Relaxed surfaces of Sc4SbS2 (Cmcm)

Miller indices refer to the conventional cell with roughly a = 3.8 Å, b = 12.1 Å, c = 12.4 Å. A slab's termination, or an adsorbate's site, needn't be the most stable one. Unless it was free, the lattice is the bulk crystal's, which may come from another functional.

A (131) slab (16 S, 8 Sb and 32 Sc atoms), relaxed in r2SCAN with the first 17 atoms held:
56
Lattice="8.3354 0 0 2.6184 12.6666 0 0 0 25.5163" pbc="T T F"
Sc 8.035 9.569 10.88
S 5.58 10.204 11.335
Sc 3.099 10.844 11.766
S 8.953 11.485 12.198
Sc 6.498 12.12 12.653
Sc 5.416 5.739 12.863
Sb 7.865 7.419 12.921
S 2.962 4.971 13.004
Sc 2.409 7.398 13.013
Sc 8.816 4.207 13.12
Sc 6.887 1.017 13.226
S 6.334 3.444 13.236
Sb 1.431 0.996 13.319
Sc 3.88 2.675 13.376
Sc 5.416 8.961 13.586
S 2.962 9.596 14.042
Sc 8.816 10.237 14.473
Sb 4.71 8.816 7.281
S 8.182 6.195 7.496
S 3.226 4.705 7.611
Sc 2.318 7.027 7.624
Sb 6.783 2.443 7.759
Sc 7.5 8.574 7.816
Sc 5.725 5.362 7.912
Sc 3.994 2.399 8.016
Sc 9.149 3.969 8.086
Sc 2.231 10.085 8.287
S 8.111 10.889 8.52
Sc 5.611 11.332 9.112
S 3.171 12.071 9.413
Sc 6.484 0.105 9.88
Sc 5.093 8.04 10.149
Sc 8.034 6.355 10.168
Sb 2.185 8.053 10.285
Sc 3.153 4.762 10.37
S 5.59 5.601 10.369
Sc 1.153 1.6 10.452
Sb 4.055 1.583 10.648
Sc 6.496 3.293 10.643
S 8.971 4.062 10.579
S 6.314 10.925 14.866
Sc 3.819 11.545 15.387
Sc 2.914 5.186 15.493
Sc 8.242 6.844 15.644
Sc 6.349 3.671 15.704
Sc 4.53 0.446 15.77
S 8.83 4.453 15.833
Sc 1.453 2.178 15.905
Sb 5.33 6.787 15.942
S 3.887 2.902 16.054
Sc 2.846 8.417 16.227
Sb 7.272 0.96 16.424
S 8.739 8.904 16.929
Sc 6.204 9.522 16.888
Sc 9.773 11.062 17.524
S 3.843 10.271 17.677
